Relaxed structures from a DFT study of Al in place of Hf paired with a vacancy of O at the 180° domain wall on (010) in polar orthorhombic (Pca21) HfO2

They can include metastable forms and reference structures, such as a clean host or a free molecule. Learned potentials proposed many of the starting structures, and made any amorphous part.

The defect with the wall at one place (AlHf55O111, charge +1), relaxed in r2SCAN+rVV10:
167
Lattice="5.0433 5.2312 0 -5.0433 5.2312 0 -0.0003 0.0004 35.0607" pbc="T T T"
O -1.244 1.377 0.216
O -3.764 6.496 0.214
O 1.279 6.497 0.213
O -1.243 6.609 0.216
Hf 0.05 2.806 1.157
Hf -2.472 5.063 1.155
Hf 2.571 5.063 1.155
Hf 0.049 8.038 1.157
O -3.125 3.291 2.104
O 1.919 3.29 2.104
O -0.604 4.575 2.104
O -0.605 9.806 2.104
O -0.603 1.956 2.881
O -3.127 5.906 2.88
O 1.917 5.907 2.88
O -0.603 7.187 2.881
Hf 0.051 0.182 3.843
Hf 0.051 5.413 3.843
Hf -2.471 7.676 3.841
Hf 2.572 7.676 3.841
O -1.216 3.86 4.79
O -3.739 3.995 4.79
O 1.305 3.995 4.79
O -1.216 9.091 4.79
O 1.306 1.38 5.218
O -1.217 6.473 5.218
O 3.827 6.473 5.218
O 1.306 6.611 5.218
Hf 0.043 2.792 6.166
Hf -2.478 5.058 6.164
Hf 2.565 5.058 6.165
Hf 0.043 8.023 6.166
O -3.142 3.286 7.128
O 1.901 3.286 7.127
O -0.622 4.56 7.128
O -0.622 9.792 7.128
O -0.63 1.95 7.904
O -3.153 5.893 7.903
O 1.89 5.893 7.903
O -0.63 7.181 7.903
Hf 0.015 0.177 8.852
Hf 0.015 5.409 8.852
Hf -2.507 7.661 8.851
Hf 2.537 7.662 8.851
O 1.237 3.86 9.79
O -1.283 3.975 9.793
O 3.76 3.974 9.792
O 1.237 9.091 9.791
O 1.265 1.363 10.246
O -1.258 6.471 10.244
O 3.786 6.471 10.244
O 1.265 6.594 10.245
Hf -0.039 2.787 11.157
Hf -2.561 5.043 11.156
Hf 2.483 5.042 11.154
Hf -0.039 8.018 11.157
O -1.913 3.275 12.135
O 3.131 3.275 12.137
O 0.613 4.55 12.135
O 0.611 9.782 12.137
O 0.582 1.939 12.91
O -1.938 5.886 12.907
O 3.109 5.888 12.905
O 0.584 7.166 12.906
Hf -0.085 0.162 13.842
Hf -0.081 5.39 13.842
Hf -2.605 7.662 13.843
Hf 2.441 7.653 13.839
O 1.186 3.836 14.831
O -1.336 3.973 14.823
O 3.705 3.987 14.825
O 1.183 9.064 14.826
O 1.168 1.211 15.245
O 1.17 6.443 15.237
O -1.353 6.595 15.24
O 3.688 6.598 15.253
Hf -0.086 2.767 16.179
Hf -2.61 5.029 16.152
Hf 2.433 5.046 16.183
Hf -0.087 7.995 16.166
O -1.925 3.286 17.196
O 3.113 3.284 17.163
O 0.598 4.524 17.183
O 0.614 9.741 17.201
O 0.56 1.907 17.916
O -1.952 5.89 17.891
O 3.101 5.898 17.949
O 0.576 7.154 17.895
Hf -0.16 5.379 18.843
Hf -2.616 7.621 18.834
Hf -0.105 0.135 18.86
Hf 2.399 7.655 18.88
O 1.156 3.791 19.83
O 3.678 3.942 19.802
O -1.377 3.973 19.881
O 1.143 9.023 19.947
O -3.896 6.392 20.235
O 1.108 6.398 20.189
O -1.386 6.627 20.264
O 3.634 6.535 20.385
Hf 2.327 4.953 21.026
Hf -0.081 2.704 21.258
Hf -2.638 5.05 21.26
Hf -0.093 8.012 21.273
O -1.837 3.253 22.246
O 3.171 3.46 22.234
O 0.668 4.451 22.218
O 0.659 9.719 22.41
O -1.746 5.996 22.839
O 0.922 7.009 22.787
O 0.662 1.776 22.889
Hf -0.001 5.425 23.894
Hf -2.583 7.673 23.875
Al -4.886 5.37 24.026
Hf 2.434 7.854 23.973
O 1.255 3.847 24.821
O 3.853 4.133 24.766
O -1.251 1.376 24.879
O -1.274 4.093 24.858
O 1.242 9.135 24.909
O -3.819 6.426 25.226
O 1.252 6.506 25.242
O -1.279 6.692 25.209
Hf 2.547 5.086 26.147
Hf -0.024 2.783 26.194
Hf -0.033 8.072 26.239
Hf -2.53 5.123 26.252
O -1.851 3.289 27.123
O 3.191 3.338 27.145
O 0.682 4.545 27.144
O -4.336 4.559 27.224
O 3.273 5.982 27.799
O 0.719 1.946 27.872
O -1.806 5.957 27.906
O 0.69 7.17 27.895
Hf 0.006 0.204 28.904
Hf 0.017 5.412 28.882
Hf -2.516 7.709 28.9
Hf 2.516 7.701 28.883
O 1.252 3.862 29.831
O -1.271 4.02 29.812
O 3.771 4.032 29.816
O 1.256 9.093 29.84
O -1.264 1.405 30.224
O -3.774 6.495 30.243
O 1.274 6.479 30.233
O -1.251 6.632 30.249
Hf -0.013 2.812 31.223
Hf -2.525 5.075 31.219
Hf 2.512 5.075 31.225
Hf -0.006 8.04 31.223
O -1.868 3.301 32.159
O 3.175 3.3 32.159
O -4.392 4.588 32.161
O 0.651 4.584 32.16
O 0.665 1.964 32.932
O -1.856 5.919 32.934
O 3.192 5.923 32.929
O 0.67 7.191 32.928
Hf 0.012 0.194 33.908
Hf 0.009 5.426 33.909
Hf -2.512 7.683 33.906
Hf 2.533 7.684 33.908
O -1.215 3.878 34.823
O -3.737 3.996 34.825
O 1.306 3.998 34.824
O -1.215 9.109 34.822

The defect with the wall at one place (AlHf55O111, charge +1), relaxed in r2SCAN+rVV10:
167
Lattice="5.0433 5.2312 0 -5.0433 5.2312 0 -0.0003 0.0004 35.0607" pbc="T T T"
O 1.186 1.258 0.236
O 1.186 6.489 0.238
O -1.335 6.611 0.236
O 3.708 6.612 0.235
Hf -0.033 2.809 1.144
Hf -2.555 5.065 1.147
Hf 2.489 5.064 1.147
Hf -0.033 8.039 1.147
O 1.835 3.301 2.127
O -0.684 4.575 2.127
O 4.36 4.576 2.127
O 1.837 8.532 2.128
O -0.664 1.963 2.897
O -3.182 5.914 2.897
O 1.864 5.91 2.901
O -0.66 7.197 2.899
Hf 0.003 0.198 3.83
Hf 0.004 5.42 3.832
Hf -2.519 7.691 3.833
Hf 2.528 7.687 3.83
O -1.265 3.863 4.814
O -3.786 4.016 4.817
O 1.253 4.013 4.821
O -1.266 9.108 4.816
O 1.27 1.409 5.227
O -1.249 6.485 5.23
O 3.797 6.483 5.246
O 1.273 6.639 5.234
Hf 0.008 8.048 6.143
Hf 0.001 2.805 6.174
Hf -2.515 5.082 6.153
Hf 2.522 5.085 6.166
O -3.217 3.337 7.191
O 1.833 3.331 7.173
O -0.676 4.567 7.156
O 4.353 4.556 7.191
O -0.666 1.962 7.949
O -3.197 5.938 7.872
O 1.882 5.942 7.906
O -0.655 7.189 7.884
Hf 0.022 5.45 8.833
Hf -2.454 7.69 8.815
Hf 0.029 0.199 8.855
Hf 2.529 7.72 8.866
O -1.241 3.904 9.814
O 1.284 4.045 9.833
O -3.767 4.072 9.891
O -1.239 9.098 9.888
O 1.329 1.443 10.18
O -1.232 6.437 10.238
O 1.282 6.678 10.223
O -1.193 1.292 10.395
Hf 0.105 2.876 11.028
Hf -2.557 5.105 11.249
Hf -0.011 8.021 11.235
Hf 2.571 5.083 11.262
O 1.759 3.353 12.21
O 1.775 8.554 12.217
O -0.825 4.262 12.309
O 4.288 4.536 12.354
O -3.599 5.991 12.829
O 1.712 6.001 12.833
O -0.874 6.995 12.791
Al -4.97 5.199 13.85
Hf -0.027 5.338 13.87
Hf -2.582 7.62 13.901
Hf 2.38 7.708 13.945
O 3.865 6.327 14.679
O 1.238 4.009 14.815
O 1.154 9.262 14.782
O -1.311 3.729 14.863
O -1.334 8.902 14.914
O -1.26 6.34 15.187
O 1.287 1.377 15.3
O 1.266 6.614 15.255
Hf 0.033 2.77 16.203
Hf -2.575 5.049 16.228
Hf 2.581 5.042 16.157
Hf -0.05 7.975 16.233
O 4.352 4.55 17.144
O 1.806 3.342 17.179
O -0.729 4.519 17.175
O 1.776 8.532 17.153
O -0.803 1.851 17.77
O 1.783 5.91 17.85
O -3.259 5.927 17.907
O -0.765 7.135 17.89
Hf -0.035 0.152 18.895
Hf -0.03 5.377 18.873
Hf -2.564 7.67 18.905
Hf 2.473 7.652 18.865
O -1.287 3.816 19.813
O -3.811 3.99 19.819
O 1.234 3.995 19.833
O -1.285 9.066 19.819
O 1.21 1.374 20.244
O -1.301 6.452 20.242
O 3.745 6.458 20.209
O 1.224 6.604 20.228
Hf -0.034 2.787 21.218
Hf -2.55 5.043 21.213
Hf 2.495 5.052 21.217
Hf -0.027 8.008 21.215
O 4.354 4.559 22.15
O 1.831 3.279 22.157
O -0.695 4.557 22.156
O 1.829 8.503 22.156
O -0.716 1.934 22.922
O -3.229 5.895 22.923
O 1.81 5.896 22.924
O -0.707 7.172 22.929
Hf -0.053 0.173 23.899
Hf -0.055 5.405 23.902
Hf -2.575 7.662 23.9
Hf 2.466 7.662 23.903
O 1.17 3.86 24.818
O -1.353 3.979 24.816
O 3.691 3.98 24.815
O 1.17 9.091 24.818
O 1.197 1.361 25.267
O -1.324 6.478 25.271
O 3.72 6.478 25.269
O 1.197 6.592 25.269
Hf -0.097 2.794 26.207
Hf -2.619 5.049 26.209
Hf 2.425 5.049 26.208
Hf -0.098 8.025 26.207
O -1.967 3.28 27.158
O 3.076 3.28 27.157
O 0.553 4.565 27.158
O 0.553 9.797 27.158
O 0.551 1.948 27.933
O -1.972 5.9 27.935
O 3.071 5.9 27.934
O 0.551 7.18 27.934
Hf -0.107 0.178 28.893
Hf -0.107 5.409 28.893
Hf -2.629 7.673 28.894
Hf 2.414 7.673 28.894
O 1.159 3.859 29.843
O -1.363 3.995 29.843
O 3.68 3.995 29.843
O 1.159 9.091 29.843
O 1.157 1.244 30.271
O 1.157 6.475 30.271
O -1.364 6.612 30.271
O 3.68 6.612 30.271
Hf -0.104 2.796 31.215
Hf -2.625 5.061 31.217
Hf 2.418 5.061 31.217
Hf -0.103 8.028 31.215
O -1.963 3.292 32.18
O 3.08 3.292 32.18
O 0.557 4.568 32.179
O 0.557 9.8 32.18
O 0.564 1.96 32.956
O -1.958 5.904 32.956
O 3.085 5.903 32.956
O 0.564 7.191 32.956
Hf -0.084 0.191 33.901
Hf -0.083 5.422 33.901
Hf -2.605 7.675 33.902
Hf 2.438 7.676 33.903
O -1.309 3.878 34.844
O 3.734 3.878 34.844
O -3.829 3.992 34.843
O 1.214 3.991 34.843

The defect with the wall at one place (AlHf55O111, charge +1), relaxed in r2SCAN+rVV10:
167
Lattice="5.0433 5.2312 0 -5.0433 5.2312 0 -0.0003 0.0004 35.0607" pbc="T T T"
O -1.274 1.369 0.227
O -3.795 6.484 0.225
O 1.249 6.484 0.225
O -1.274 6.601 0.227
Hf 0.02 2.796 1.154
Hf -2.501 5.053 1.152
Hf 2.542 5.053 1.153
Hf 0.02 8.028 1.154
O -3.155 3.283 2.115
O 1.889 3.282 2.115
O -0.635 4.563 2.116
O -0.634 9.794 2.115
O -0.627 1.948 2.892
O -3.15 5.894 2.892
O 1.893 5.894 2.892
O -0.627 7.179 2.892
Hf 0.027 0.173 3.84
Hf 0.026 5.405 3.841
Hf -2.495 7.665 3.838
Hf 2.548 7.666 3.839
O -1.245 3.851 4.801
O -3.767 3.985 4.802
O 1.275 3.983 4.801
O -1.245 9.082 4.8
O 1.284 1.372 5.229
O -1.238 6.463 5.229
O 3.805 6.463 5.229
O 1.284 6.603 5.229
Hf 0.017 2.782 6.163
Hf -2.505 5.05 6.164
Hf 2.54 5.048 6.16
Hf 0.017 8.013 6.164
O 1.873 3.279 7.141
O -0.649 4.548 7.139
O 1.874 8.511 7.14
O -0.648 9.781 7.138
O -0.653 1.941 7.915
O -3.174 5.883 7.916
O 1.87 5.881 7.911
O -0.65 7.174 7.916
Hf -0.01 0.172 8.85
Hf -0.003 5.397 8.85
Hf 2.515 7.648 8.847
Hf -2.528 7.655 8.851
O 1.219 3.856 9.807
O -1.303 3.958 9.802
O 3.738 3.973 9.801
O 1.215 9.084 9.801
O 1.244 1.354 10.259
O -1.276 6.455 10.252
O 3.765 6.462 10.265
O 1.246 6.586 10.251
Hf -2.584 5.022 11.136
Hf -0.061 8.006 11.15
Hf -0.061 2.778 11.164
Hf 2.46 5.039 11.167
O 3.104 3.266 12.128
O 0.59 4.545 12.148
O -1.935 3.269 12.16
O 0.604 9.762 12.165
O 0.544 1.924 12.921
O -1.968 5.874 12.897
O 0.559 7.172 12.901
O 3.087 5.885 12.952
Hf -0.099 0.141 13.845
Hf -0.153 5.387 13.829
Hf -2.611 7.618 13.819
Hf 2.405 7.654 13.865
O 1.163 3.799 14.806
O 3.686 3.937 14.78
O -1.369 3.968 14.859
O 1.15 9.032 14.924
O -3.886 6.399 15.222
O 1.118 6.406 15.18
O -1.377 6.624 15.253
O 3.645 6.531 15.372
Hf 2.336 4.952 16.005
Hf -0.074 2.707 16.239
Hf -2.629 5.051 16.241
Hf -0.085 8.018 16.254
O -1.835 3.252 17.226
O 3.175 3.459 17.214
O 0.674 4.456 17.197
O 0.663 9.723 17.389
O -1.747 5.993 17.825
O 0.917 7.015 17.775
O 0.665 1.782 17.872
Hf 0.001 5.426 18.877
Hf -2.58 7.674 18.856
Al -4.884 5.371 19.008
Hf 2.436 7.855 18.954
O 3.854 4.133 19.747
O 1.257 3.847 19.803
O -1.272 4.093 19.84
O -1.249 1.375 19.859
O 1.244 9.136 19.891
O -3.818 6.427 20.208
O 1.254 6.506 20.225
O -1.277 6.693 20.192
Hf 2.548 5.086 21.128
Hf -0.023 2.783 21.175
Hf -2.528 5.124 21.233
Hf -0.031 8.072 21.22
O -1.849 3.29 22.106
O 3.194 3.339 22.128
O 0.685 4.543 22.128
O -4.333 4.558 22.207
O 3.274 5.983 22.779
O 0.719 1.945 22.852
O -1.806 5.958 22.887
O 0.69 7.169 22.875
Hf 0.003 0.203 23.885
Hf 0.014 5.41 23.863
Hf -2.519 7.71 23.881
Hf 2.512 7.702 23.863
O 1.247 3.857 24.819
O -1.276 4.024 24.799
O 3.766 4.036 24.804
O 1.251 9.088 24.828
O -1.267 1.411 25.202
O -3.777 6.488 25.222
O 1.271 6.472 25.211
O -1.255 6.638 25.228
Hf -0.014 2.808 26.208
Hf -2.526 5.078 26.203
Hf 2.51 5.078 26.21
Hf -0.007 8.036 26.208
O -1.848 3.317 27.164
O 3.196 3.316 27.164
O -4.371 4.571 27.166
O 0.671 4.567 27.164
O 0.678 1.945 27.896
O -1.844 5.937 27.899
O 3.205 5.942 27.893
O 0.683 7.171 27.892
Hf -0.011 0.186 28.891
Hf -0.014 5.417 28.893
Hf -2.534 7.691 28.89
Hf 2.511 7.692 28.892
O 1.239 3.86 29.834
O -1.282 4.014 29.836
O 3.762 4.014 29.834
O 1.239 9.091 29.835
O -1.276 1.393 30.253
O -3.797 6.481 30.253
O 1.246 6.481 30.251
O -1.276 6.624 30.253
Hf -0.025 2.803 31.22
Hf -2.547 5.067 31.219
Hf 2.496 5.066 31.218
Hf -0.025 8.034 31.22
O -1.891 3.292 32.17
O 3.153 3.292 32.169
O -4.411 4.575 32.17
O 0.632 4.575 32.17
O 0.638 1.955 32.944
O -1.883 5.908 32.943
O 3.161 5.908 32.943
O 0.638 7.186 32.943
Hf -0.018 0.185 33.906
Hf -0.018 5.416 33.906
Hf -2.539 7.674 33.904
Hf 2.504 7.674 33.904
O -1.246 3.87 34.834
O -3.768 3.985 34.835
O 1.275 3.985 34.835
O -1.246 9.101 34.834

The defect with the wall at one place (AlHf55O111, charge +1), relaxed in r2SCAN+rVV10:
167
Lattice="5.0433 5.2312 0 -5.0433 5.2312 0 -0.0003 0.0004 35.0607" pbc="T T T"
O -1.276 1.365 0.226
O -3.796 6.481 0.224
O 1.247 6.481 0.224
O -1.276 6.596 0.226
Hf 0.018 2.792 1.155
Hf -2.503 5.049 1.152
Hf 2.54 5.049 1.152
Hf 0.018 8.023 1.154
O -3.159 3.279 2.116
O 1.884 3.279 2.116
O -0.639 4.556 2.117
O -0.639 9.787 2.117
O -0.631 1.941 2.891
O -3.155 5.889 2.889
O 1.889 5.889 2.89
O -0.63 7.173 2.891
Hf 0.025 0.166 3.84
Hf 0.025 5.397 3.84
Hf -2.497 7.66 3.838
Hf 2.546 7.66 3.838
O -1.247 3.839 4.807
O -3.769 3.981 4.807
O 1.273 3.98 4.807
O -1.247 9.07 4.806
O 1.282 1.37 5.225
O -1.241 6.448 5.225
O 3.803 6.449 5.225
O 1.282 6.601 5.227
Hf 0.011 2.77 6.166
Hf -2.511 5.044 6.165
Hf 2.534 5.043 6.164
Hf 0.011 8.001 6.168
O 1.843 3.285 7.161
O -0.68 4.522 7.163
O 1.846 8.515 7.161
O -0.677 9.756 7.16
O -0.672 1.913 7.898
O -3.197 5.889 7.897
O 1.85 5.886 7.899
O -0.671 7.147 7.896
Hf -2.52 7.65 8.85
Hf 2.527 7.646 8.849
Hf 0.002 0.153 8.853
Hf 0.007 5.379 8.851
O -1.268 3.819 9.835
O -3.788 3.967 9.833
O 1.247 3.969 9.838
O -1.271 9.06 9.827
O -1.255 6.433 10.242
O 1.269 1.354 10.251
O 3.791 6.441 10.26
O 1.27 6.589 10.256
Hf -0.001 2.758 11.19
Hf -2.522 5.026 11.168
Hf 2.519 5.034 11.191
Hf -0.006 7.997 11.166
O 1.855 3.256 12.158
O -0.68 4.513 12.171
O 1.833 8.495 12.198
O -0.658 9.765 12.159
O -3.197 5.845 12.929
O -0.693 7.136 12.9
O -0.672 1.924 12.983
O 1.866 5.859 12.958
Hf -2.536 7.603 13.844
Hf -0.018 0.148 13.872
Hf -0.062 5.41 13.865
Hf 2.503 7.662 13.887
O 1.195 3.827 14.789
O 3.721 3.929 14.769
O -1.323 3.968 14.86
O 1.194 9.093 14.908
O 1.208 6.591 15.234
O 1.239 1.333 15.259
O -1.29 6.487 15.284
O 3.749 6.404 15.386
Hf 2.365 4.952 15.996
Hf -0.046 2.725 16.248
Hf -2.587 5.062 16.233
Hf -0.038 8.061 16.255
O -1.864 3.219 17.196
O 3.157 3.442 17.187
O 0.668 4.503 17.177
O 0.652 9.761 17.365
O 0.848 7.069 17.834
O 0.644 1.815 17.906
O -1.789 5.969 17.87
Hf 0 5.441 18.889
Hf -2.569 7.681 18.866
Al -4.879 5.398 19.002
Hf 2.44 7.863 18.961
O 3.854 4.128 19.734
O 1.26 3.866 19.797
O -1.268 4.087 19.837
O -1.247 1.37 19.865
O 1.248 9.158 19.881
O -3.81 6.447 20.221
O 1.266 6.52 20.239
O -1.267 6.692 20.208
Hf 2.557 5.091 21.126
Hf -0.017 2.792 21.177
Hf -2.523 5.13 21.233
Hf -0.023 8.083 21.219
O -1.851 3.293 22.103
O 3.196 3.343 22.125
O 0.685 4.552 22.125
O -4.334 4.569 22.203
O 3.271 5.986 22.783
O 0.715 1.955 22.858
O -1.812 5.96 22.893
O 0.685 7.178 22.879
Hf 0.004 0.209 23.887
Hf 0.015 5.416 23.863
Hf -2.517 7.715 23.881
Hf 2.514 7.706 23.864
O 1.249 3.863 24.818
O -1.273 4.027 24.799
O 3.768 4.04 24.804
O 1.253 9.094 24.827
O -1.266 1.414 25.204
O -3.774 6.493 25.223
O 1.273 6.477 25.211
O -1.252 6.642 25.229
Hf -0.012 2.811 26.208
Hf -2.525 5.081 26.203
Hf 2.512 5.081 26.21
Hf -0.005 8.04 26.208
O -1.847 3.319 27.163
O 3.197 3.318 27.163
O -4.369 4.574 27.165
O 0.673 4.571 27.164
O 0.678 1.947 27.896
O -1.843 5.939 27.899
O 3.206 5.944 27.893
O 0.684 7.173 27.892
Hf -0.01 0.187 28.892
Hf -0.014 5.418 28.893
Hf -2.533 7.693 28.89
Hf 2.511 7.694 28.891
O 1.239 3.861 29.834
O -1.281 4.014 29.835
O 3.762 4.015 29.834
O 1.24 9.091 29.834
O -1.276 1.393 30.252
O -3.796 6.481 30.252
O 1.247 6.481 30.25
O -1.275 6.624 30.253
Hf -0.025 2.802 31.22
Hf -2.547 5.066 31.218
Hf 2.496 5.066 31.217
Hf -0.025 8.034 31.22
O -1.891 3.291 32.169
O 3.152 3.291 32.169
O 0.633 4.573 32.17
O 0.633 9.805 32.17
O 0.637 1.953 32.943
O -1.883 5.906 32.943
O 3.16 5.906 32.942
O 0.637 7.184 32.943
Hf -0.019 0.182 33.906
Hf -0.019 5.413 33.906
Hf -2.54 7.671 33.904
Hf 2.503 7.671 33.903
O -1.247 3.866 34.833
O -3.77 3.981 34.835
O 1.273 3.982 34.836
O -1.247 9.098 34.833

The defect with the wall at one place (AlHf55O111, charge +1), relaxed in r2SCAN+rVV10:
167
Lattice="5.0433 5.2312 0 -5.0433 5.2312 0 -0.0003 0.0004 35.0607" pbc="T T T"
O 1.185 1.246 0.226
O 1.185 6.477 0.226
O -1.335 6.595 0.224
O 3.708 6.595 0.224
Hf -0.038 2.795 1.149
Hf -0.038 8.026 1.149
Hf -2.56 5.051 1.152
Hf 2.483 5.051 1.152
O 1.831 3.286 2.115
O -0.689 4.566 2.115
O 4.354 4.566 2.115
O 1.831 8.517 2.115
O -0.678 1.953 2.887
O -3.197 5.903 2.888
O 1.846 5.903 2.888
O -0.677 7.184 2.887
Hf -0.015 0.182 3.834
Hf -0.015 5.414 3.834
Hf -2.536 7.678 3.836
Hf 2.507 7.678 3.837
O -1.283 3.861 4.804
O -3.803 4.005 4.804
O 1.24 4.005 4.803
O -1.283 9.092 4.804
O 1.246 1.394 5.222
O -1.274 6.473 5.223
O 3.769 6.474 5.222
O 1.247 6.625 5.223
Hf -0.018 2.8 6.159
Hf -2.541 5.073 6.163
Hf 2.503 5.072 6.163
Hf -0.019 8.031 6.162
O 1.815 3.32 7.159
O -0.704 4.558 7.16
O 4.341 4.558 7.159
O 1.817 8.55 7.16
O -0.694 1.95 7.891
O -3.212 5.931 7.892
O 1.833 5.927 7.895
O -0.691 7.183 7.893
Hf -0.009 0.197 8.844
Hf -0.007 5.421 8.846
Hf -2.53 7.697 8.848
Hf 2.517 7.693 8.845
O -1.276 3.863 9.832
O -3.797 4.024 9.834
O 1.243 4.023 9.838
O -1.277 9.106 9.833
O 1.261 1.415 10.239
O -1.259 6.486 10.242
O 1.263 6.646 10.244
O 3.787 6.484 10.255
Hf -0.009 2.81 11.189
Hf -2.527 5.087 11.171
Hf 2.511 5.091 11.183
Hf -0.003 8.052 11.162
O 1.825 3.334 12.185
O -0.686 4.576 12.169
O 4.346 4.568 12.196
O 1.816 8.572 12.203
O -3.213 5.942 12.894
O 1.86 5.949 12.921
O -0.679 7.199 12.904
O -0.682 1.973 12.96
Hf -0.006 5.462 13.85
Hf -2.487 7.693 13.838
Hf 0.002 0.207 13.871
Hf 2.509 7.724 13.885
O -1.271 3.926 14.821
O 1.255 4.043 14.832
O -3.793 4.069 14.893
O -1.268 9.117 14.876
O 1.296 1.433 15.217
O 1.257 6.67 15.245
O -1.258 6.463 15.27
O -1.226 1.316 15.393
Hf 0.077 2.898 16.042
Hf -0.033 8.042 16.228
Hf -2.582 5.112 16.267
Hf 2.546 5.091 16.263
O 1.788 3.328 17.184
O 1.805 8.541 17.19
O -0.785 4.337 17.282
O 4.318 4.576 17.288
O -3.554 5.959 17.931
O 1.74 5.981 17.883
O -0.841 7.063 17.85
Hf -0.059 5.394 18.899
Hf -2.631 7.614 18.921
Hf 2.372 7.732 18.936
Al -0.049 10.373 18.88
O -1.044 1.375 19.554
O 1.112 3.826 19.765
O -1.412 4.004 19.812
O 3.663 4.018 19.837
O 1.065 9.127 19.768
O -1.267 6.48 20.243
O 1.274 6.594 20.288
O 1.303 1.381 20.41
Hf -0.115 2.718 21.154
Hf 2.376 4.966 21.198
Hf -2.632 5.062 21.21
Hf -0.121 8.035 21.223
O -1.99 3.202 22.079
O 0.567 4.494 22.117
O 3.078 3.249 22.162
O 0.583 9.751 22.172
O 3.163 5.921 22.76
O 0.543 1.93 22.923
O -1.956 5.868 22.912
O 0.556 7.118 22.896
Hf -0.101 0.157 23.884
Hf -0.113 5.369 23.884
Hf -2.645 7.64 23.9
Hf 2.405 7.654 23.858
O 1.141 3.82 24.822
O -1.384 3.965 24.803
O 3.658 3.983 24.805
O 1.147 9.046 24.818
O 1.156 1.203 25.249
O 1.162 6.429 25.217
O -1.36 6.58 25.239
O 3.665 6.585 25.198
Hf -0.12 2.759 26.208
Hf -2.63 5.027 26.215
Hf 2.409 5.033 26.212
Hf -0.109 7.995 26.206
O -1.95 3.269 27.164
O 3.095 3.272 27.163
O 0.565 4.523 27.164
O 0.571 9.756 27.168
O 0.579 1.909 27.902
O -1.945 5.894 27.906
O 3.108 5.9 27.896
O 0.586 7.134 27.893
Hf -0.101 0.153 28.894
Hf -0.104 5.383 28.893
Hf -2.625 7.657 28.893
Hf 2.418 7.655 28.897
O 1.154 3.832 29.836
O -1.369 3.981 29.835
O 3.675 3.983 29.834
O 1.154 9.061 29.836
O 1.16 1.221 30.256
O 1.16 6.451 30.252
O -1.36 6.595 30.254
O 3.682 6.594 30.255
Hf -0.107 2.778 31.219
Hf -2.628 5.043 31.222
Hf 2.415 5.042 31.221
Hf -0.108 8.009 31.219
O -1.966 3.272 32.171
O 3.077 3.273 32.171
O 0.553 4.553 32.169
O 0.554 9.784 32.17
O 0.568 1.94 32.943
O -1.956 5.891 32.943
O 3.088 5.89 32.944
O 0.569 7.17 32.942
Hf -0.084 0.174 33.904
Hf -0.084 5.405 33.904
Hf -2.606 7.661 33.907
Hf 2.437 7.661 33.907
O -1.309 3.862 34.834
O -3.83 3.979 34.832
O 1.214 3.979 34.832
O -1.309 9.093 34.834
